Relaxed structures: Fm-3m LiBr(100) on I4/mcm Ba3TiS5(001)

5 cells of LiBr(100) on 1 of Ba3TiS5(001), with [031] along [100]; the film is strained by −2.1% and −2.1% in the plane and +1.6% along its normal. The learned potential PET-MAD placed the film on the substrate, for up to three pairs of terminations. DFT then relaxed up to 6 Å on each side of the interface, with the rest of the substrate held and the rest of the film rigid, and the same atoms of each slab alone.

The strained slab of Fm-3m LiBr(100) alone (35 Br and 35 Li atoms), relaxed in r2SCAN+rVV10:
70
Lattice="8.4275 0 0 0 8.4275 0 0 0 30.24" pbc="T T F"
Br 1.025 0.418 6.809
Br 4.397 2.103 6.806
Br 7.768 3.788 6.808
Br 2.71 5.471 6.812
Br 6.079 7.157 6.806
Li 6.926 1.261 7.063
Li 1.874 2.958 7.069
Li 5.241 4.631 7.07
Li 0.186 6.313 7.071
Li 3.554 8.004 7.066
Li 1.022 0.423 9.525
Li 4.396 2.106 9.526
Li 7.77 3.793 9.533
Li 2.725 5.481 9.541
Li 6.083 7.164 9.529
Br 6.922 1.262 9.641
Br 1.868 2.947 9.642
Br 5.239 4.632 9.642
Br 0.175 6.32 9.641
Br 3.549 8.003 9.641
Br 1.022 0.42 12.362
Li 6.921 1.263 12.362
Br 4.393 2.105 12.362
Li 1.864 2.948 12.362
Br 7.763 3.791 12.362
Li 5.235 4.634 12.362
Br 2.707 5.476 12.362
Li 0.179 6.319 12.362
Br 6.078 7.162 12.362
Li 3.55 8.005 12.362
Li 1.022 0.42 15.127
Br 6.921 1.263 15.127
Li 4.393 2.105 15.127
Br 1.864 2.948 15.127
Li 7.763 3.791 15.127
Br 5.235 4.634 15.127
Li 2.707 5.476 15.127
Br 0.179 6.319 15.127
Li 6.078 7.162 15.127
Br 3.55 8.005 15.127
Br 1.022 0.42 17.892
Li 6.921 1.263 17.892
Br 4.393 2.105 17.892
Li 1.864 2.948 17.892
Br 7.763 3.791 17.892
Li 5.235 4.634 17.892
Br 2.707 5.476 17.892
Li 0.179 6.319 17.892
Br 6.078 7.162 17.892
Li 3.55 8.005 17.892
Br 6.927 1.26 20.609
Br 1.871 2.945 20.609
Br 5.242 4.631 20.609
Br 0.185 6.316 20.609
Br 3.556 8.002 20.609
Li 1.036 0.424 20.701
Li 4.407 2.109 20.701
Li 7.778 3.795 20.701
Li 2.722 5.48 20.701
Li 6.093 7.166 20.701
Li 6.919 1.263 23.182
Li 1.863 2.949 23.182
Li 5.234 4.634 23.182
Li 0.177 6.32 23.182
Li 3.548 8.005 23.182
Br 1.018 0.417 23.434
Br 4.389 2.103 23.434
Br 7.76 3.788 23.434
Br 2.704 5.474 23.434
Br 6.075 7.16 23.434
